Relaxed structures: F-43m BAs(110) on Pn-3m SiC2N4(110)

4 cells of BAs(110) on 1 of SiC2N4(110), with [1-10] along [001]; the film is strained by −1.8% and −1.8% in the plane and +0.7% along its normal. The learned potential PET-MAD placed the film on the substrate, for up to three pairs of terminations. DFT then relaxed up to 6 Å on each side of the interface, with the rest of the substrate held and the rest of the film rigid, and the same atoms of each slab alone.

The strained slab of F-43m BAs(110) alone (56 As and 56 B atoms), relaxed in r2SCAN+rVV10:
112
Lattice="6.6394 0 0 0 9.3895 0 0 0 35.84" pbc="T T F"
As 3.017 0.358 6.66
As 6.336 0.358 6.66
As 3.017 5.053 6.66
As 6.336 5.053 6.66
B 1.357 4.05 7.217
B 4.677 4.049 7.217
B 1.357 8.744 7.217
B 4.677 8.744 7.217
B 3.017 1.404 8.546
B 6.337 1.404 8.546
B 3.017 6.098 8.546
B 6.337 6.099 8.546
As 1.357 2.577 8.564
As 4.677 2.577 8.563
As 1.357 7.272 8.564
As 4.677 7.272 8.563
As 3.017 0.242 10.252
As 6.336 0.242 10.252
B 1.357 3.755 10.279
B 4.677 3.754 10.279
As 3.017 4.937 10.252
As 6.336 4.937 10.252
B 1.357 8.449 10.279
B 4.677 8.449 10.279
B 3.016 1.397 11.963
B 6.336 1.397 11.963
As 1.357 2.584 11.962
As 4.676 2.584 11.962
B 3.016 6.092 11.963
B 6.336 6.092 11.963
As 1.357 7.279 11.962
As 4.676 7.279 11.962
As 3.017 0.237 13.664
As 6.336 0.237 13.664
B 1.357 3.745 13.665
B 4.676 3.745 13.665
As 3.017 4.931 13.664
As 6.336 4.931 13.664
B 1.357 8.44 13.665
B 4.676 8.44 13.665
B 3.016 1.397 15.367
B 6.336 1.397 15.367
As 1.357 2.584 15.367
As 4.676 2.584 15.367
B 3.016 6.092 15.367
B 6.336 6.092 15.367
As 1.357 7.279 15.367
As 4.676 7.279 15.367
As 3.017 0.237 17.069
As 6.336 0.237 17.069
B 1.357 3.745 17.07
B 4.676 3.745 17.07
As 3.017 4.931 17.069
As 6.336 4.931 17.069
B 1.357 8.44 17.07
B 4.676 8.44 17.07
B 3.016 1.397 18.772
B 6.336 1.397 18.772
As 1.357 2.584 18.771
As 4.676 2.584 18.771
B 3.016 6.092 18.772
B 6.336 6.092 18.772
As 1.357 7.279 18.771
As 4.676 7.279 18.771
As 3.017 0.237 20.474
As 6.336 0.237 20.474
B 1.357 3.745 20.474
B 4.676 3.745 20.474
As 3.017 4.931 20.474
As 6.336 4.931 20.474
B 1.357 8.44 20.474
B 4.676 8.44 20.474
B 3.016 1.397 22.177
B 6.336 1.397 22.177
As 1.357 2.584 22.176
As 4.676 2.584 22.176
B 3.016 6.092 22.177
B 6.336 6.092 22.177
As 1.357 7.279 22.176
As 4.676 7.279 22.176
As 3.017 0.237 23.878
As 6.336 0.237 23.878
B 1.357 3.745 23.879
B 4.676 3.745 23.879
As 3.017 4.931 23.878
As 6.336 4.931 23.878
B 1.357 8.44 23.879
B 4.676 8.44 23.879
B 3.017 1.402 25.561
B 6.337 1.402 25.561
As 1.357 2.591 25.582
As 4.676 2.591 25.582
B 3.017 6.096 25.561
B 6.337 6.096 25.561
As 1.357 7.286 25.582
As 4.676 7.286 25.582
As 3.019 0.229 27.276
As 6.339 0.229 27.276
B 1.36 3.751 27.3
B 4.679 3.751 27.3
As 3.019 4.924 27.276
As 6.339 4.924 27.276
B 1.36 8.446 27.3
B 4.679 8.446 27.3
B 3.021 1.689 28.62
B 6.34 1.689 28.62
B 3.021 6.384 28.62
B 6.34 6.384 28.62
As 1.361 2.689 29.166
As 4.681 2.689 29.166
As 1.361 7.383 29.166
As 4.681 7.383 29.166
